Relaxed structures from a DFT study of these cases:
- pseudomorphic V on Au(100)
- V (Im-3m)

They can include metastable forms and reference structures, such as a clean host or a free molecule. Learned potentials proposed many of the starting structures, and made any amorphous part.

Whole layers (Au9V, net moment 3.2 μB), relaxed in r2SCAN+rVV10 with the first 2 atoms held:
10
Lattice="2.8996 0 0 0 2.8996 0 0 0 38.4" pbc="T T F"
Au 0 0 2
Au 1.45 1.45 4.05
Au 0 0 6.101
Au 1.45 1.45 8.156
Au 0 0 10.21
Au 1.45 1.45 12.266
Au 0 0 14.317
Au 1.45 1.45 16.379
Au 0 0 18.495
V 1.45 1.45 20.262

Whole layers (Au9V, net moment 2.7 μB), relaxed in PBEsol with the first 2 atoms held:
10
Lattice="2.8872 0 0 0 2.8872 0 0 0 38.236" pbc="T T F"
Au 0 0 1.991
Au 1.444 1.444 4.033
Au 0 0 6.072
Au 1.444 1.444 8.116
Au 0 0 10.159
Au 1.444 1.444 12.204
Au 0 0 14.245
Au 1.444 1.444 16.294
Au 0 0 18.386
V 1.444 1.444 20.122

Whole layers (Au9V, net moment 3 μB), relaxed in rev-vdW-DF2 with the first 2 atoms held:
10
Lattice="2.9225 0 0 0 2.9225 0 0 0 38.7026" pbc="T T F"
Au 0 0 2.016
Au 1.461 1.461 4.082
Au 0 0 6.147
Au 1.461 1.461 8.218
Au 0 0 10.288
Au 1.461 1.461 12.359
Au 0 0 14.427
Au 1.461 1.461 16.503
Au 0 0 18.627
V 1.461 1.461 20.374

Whole layers (Au9V, net moment 3.1 μB), relaxed in RPBE with the first 2 atoms held:
10
Lattice="2.9686 0 0 0 2.9686 0 0 0 39.3132" pbc="T T F"
Au 0 0 2.048
Au 1.484 1.484 4.147
Au 0 0 6.245
Au 1.484 1.484 8.35
Au 0 0 10.454
Au 1.484 1.484 12.559
Au 0 0 14.661
Au 1.484 1.484 16.772
Au 0 0 18.939
V 1.484 1.484 20.697

Whole layers (Au9V2, net moment 1.9 μB), relaxed in r2SCAN+rVV10 with the first 2 atoms held:
11
Lattice="2.8996 0 0 0 2.8996 0 0 0 38.4" pbc="T T F"
Au 0 0 2
Au 1.45 1.45 4.05
Au 0 0 6.1
Au 1.45 1.45 8.153
Au 0 0 10.207
Au 1.45 1.45 12.261
Au 0 0 14.311
Au 1.45 1.45 16.376
Au 0 0 18.471
V 1.45 1.45 20.289
V 0 0 21.936

Whole layers (Au9V2, net moment 2 μB), relaxed in r2SCAN+rVV10 with the first 2 atoms held:
11
Lattice="2.8996 0 0 0 2.8996 0 0 0 38.4" pbc="T T F"
Au 0 0 2
Au 1.45 1.45 4.05
Au 2.899 2.898 6.101
Au 1.449 1.447 8.155
Au 2.898 2.895 10.209
Au 1.447 1.444 12.265
Au 2.896 2.892 14.315
Au 1.445 1.44 16.381
Au 2.892 2.886 18.477
V 1.438 1.433 20.3
V 0.171 0.129 21.941

Whole layers (Au9V2), relaxed in PBEsol with the first 2 atoms held:
11
Lattice="2.8872 0 0 0 2.8872 0 0 0 38.236" pbc="T T F"
Au 0 0 1.991
Au 1.444 1.444 4.033
Au 0 0 6.071
Au 1.444 1.443 8.114
Au 0 2.887 10.157
Au 1.444 1.443 12.202
Au 0.001 2.885 14.242
Au 1.448 1.438 16.289
Au 0.014 2.872 18.366
V 1.43 1.456 20.251
V 0.527 2.358 21.755

Whole layers (Au9V2), relaxed in rev-vdW-DF2 with the first 2 atoms held:
11
Lattice="2.9225 0 0 0 2.9225 0 0 0 38.7026" pbc="T T F"
Au 0 0 2.016
Au 1.461 1.461 4.082
Au 2.922 0 6.146
Au 1.46 1.461 8.216
Au 2.92 0 10.285
Au 1.458 1.461 12.356
Au 2.919 0.001 14.422
Au 1.462 1.468 16.496
Au 0.01 0.017 18.603
V 1.441 1.448 20.498
V 0.547 0.554 22.002

Whole layers (Au9V2), relaxed in RPBE with the first 2 atoms held:
11
Lattice="2.9686 0 0 0 2.9686 0 0 0 39.3132" pbc="T T F"
Au 0 0 2.048
Au 1.484 1.484 4.147
Au 2.968 2.968 6.244
Au 1.484 1.483 8.347
Au 2.967 2.966 10.449
Au 1.482 1.481 12.553
Au 2.967 2.966 14.652
Au 1.488 1.487 16.761
Au 0.015 0.014 18.903
V 1.455 1.454 20.808
V 0.423 0.422 22.336

Whole layers (Au9V2, net moment 2 μB), relaxed in r2SCAN+rVV10 with the first 2 atoms held:
11
Lattice="2.8996 0 0 0 2.8996 0 0 0 38.4" pbc="T T F"
Au 0 0 2
Au 1.45 1.45 4.05
Au 2.899 0.001 6.101
Au 1.448 1.452 8.155
Au 2.897 0.004 10.209
Au 1.446 1.455 12.265
Au 2.895 0.006 14.315
Au 1.446 1.456 16.381
Au 2.895 0.008 18.477
V 1.443 1.463 20.3
V 0.116 2.712 21.941

Whole layers (Au9V2, net moment 2 μB), relaxed in r2SCAN+rVV10 with the first 2 atoms held:
11
Lattice="2.8996 0 0 0 2.8996 0 0 0 38.4" pbc="T T F"
Au 0 0 2
Au 1.45 1.45 4.05
Au 2.898 0 6.101
Au 1.446 1.45 8.155
Au 2.894 2.899 10.209
Au 1.442 1.449 12.265
Au 2.89 2.899 14.315
Au 1.439 1.45 16.381
Au 2.888 2.898 18.477
V 1.438 1.442 20.3
V 0.012 0.224 21.94

Whole layers (Au9V2, net moment 2 μB), relaxed in r2SCAN+rVV10 with the first 2 atoms held:
11
Lattice="2.8996 0 0 0 2.8996 0 0 0 38.4" pbc="T T F"
Au 0 0 2
Au 1.45 1.45 4.05
Au 2.898 2.898 6.101
Au 1.446 1.445 8.156
Au 2.893 2.892 10.21
Au 1.441 1.439 12.267
Au 2.889 2.886 14.317
Au 1.438 1.435 16.383
Au 2.886 2.884 18.48
V 1.431 1.434 20.303
V 0.214 0.002 21.944

Whole layers (Au9V3, net moment 0.4 μB), relaxed in r2SCAN+rVV10 with the first 2 atoms held:
12
Lattice="2.8996 0 0 0 2.8996 0 0 0 38.4" pbc="T T F"
Au 0 0 2
Au 1.45 1.45 4.05
Au 0.001 0.001 6.101
Au 1.452 1.452 8.156
Au 0.003 0.004 10.211
Au 1.454 1.455 12.268
Au 0.006 0.006 14.318
Au 1.456 1.457 16.385
Au 0.007 0.008 18.473
V 1.457 1.458 20.276
V 0.007 0.009 21.722
V 1.457 1.459 23.119

Whole layers (Au9V3), relaxed in PBEsol with the first 2 atoms held:
12
Lattice="2.8872 0 0 0 2.8872 0 0 0 38.236" pbc="T T F"
Au 0 0 1.991
Au 1.444 1.444 4.033
Au 0 0 6.072
Au 1.444 1.444 8.116
Au 0.001 0.001 10.16
Au 1.444 1.444 12.206
Au 0.001 0.001 14.246
Au 1.445 1.445 16.302
Au 0.001 0.001 18.378
V 1.445 1.445 20.176
V 0.001 0.001 21.596
V 1.445 1.445 22.918

Whole layers (Au9V3), relaxed in rev-vdW-DF2 with the first 2 atoms held:
12
Lattice="2.9225 0 0 0 2.9225 0 0 0 38.7026" pbc="T T F"
Au 0 0 2.016
Au 1.461 1.461 4.082
Au 0.001 0.001 6.147
Au 1.464 1.464 8.216
Au 0.004 0.004 10.286
Au 1.466 1.466 12.357
Au 0.006 0.006 14.423
Au 1.468 1.468 16.506
Au 0.008 0.008 18.608
V 1.469 1.469 20.411
V 0.008 0.008 21.824
V 1.47 1.47 23.144

Whole layers (Au9V3), relaxed in RPBE with the first 2 atoms held:
12
Lattice="2.9686 0 0 0 2.9686 0 0 0 39.3132" pbc="T T F"
Au 0 0 2.048
Au 1.484 1.484 4.147
Au 0 0 6.244
Au 1.484 1.484 8.348
Au 0 0 10.452
Au 1.484 1.484 12.556
Au 2.967 2.967 14.655
Au 1.482 1.482 16.773
Au 2.965 2.965 18.907
V 1.481 1.481 20.729
V 2.965 2.965 22.16
V 1.48 1.48 23.496

Whole layers (Au9V, net moment 2.4 μB), relaxed in r2SCAN+rVV10 with the first 2 atoms held:
10
Lattice="2.8996 0 0 0 2.8996 0 0 0 38.4" pbc="T T F"
Au 0 0 2
Au 1.45 1.45 4.05
Au 0 0 6.099
Au 1.45 1.45 8.153
Au 0 0 10.206
Au 1.45 1.45 12.258
Au 0 0 14.318
Au 1.45 1.45 16.43
V 0 0 18.241
Au 1.45 1.45 20.036

Whole layers (Au9V), relaxed in PBEsol with the first 2 atoms held:
10
Lattice="2.8872 0 0 0 2.8872 0 0 0 38.236" pbc="T T F"
Au 0 0 1.991
Au 1.444 1.444 4.033
Au 0 0 6.07
Au 1.444 1.444 8.113
Au 0 0 10.157
Au 1.444 1.444 12.199
Au 0 0 14.247
Au 1.444 1.444 16.334
V 0 0 18.127
Au 1.444 1.444 19.879

Whole layers (Au9V, net moment 0.8 μB), relaxed in rev-vdW-DF2 with the first 2 atoms held:
10
Lattice="2.9225 0 0 0 2.9225 0 0 0 38.7026" pbc="T T F"
Au 0 0 2.016
Au 1.461 1.461 4.082
Au 0 0 6.145
Au 1.461 1.461 8.214
Au 0 0 10.283
Au 1.461 1.461 12.35
Au 0 0 14.426
Au 1.461 1.461 16.543
V 0 0 18.341
Au 1.461 1.461 20.105

Whole layers (Au9V, net moment 2.3 μB), relaxed in RPBE with the first 2 atoms held:
10
Lattice="2.9686 0 0 0 2.9686 0 0 0 39.3132" pbc="T T F"
Au 0 0 2.048
Au 1.484 1.484 4.147
Au 0 0 6.241
Au 1.484 1.484 8.344
Au 0 0 10.444
Au 1.484 1.484 12.545
Au 0 0 14.652
Au 1.484 1.484 16.819
V 0 0 18.639
Au 1.484 1.484 20.442
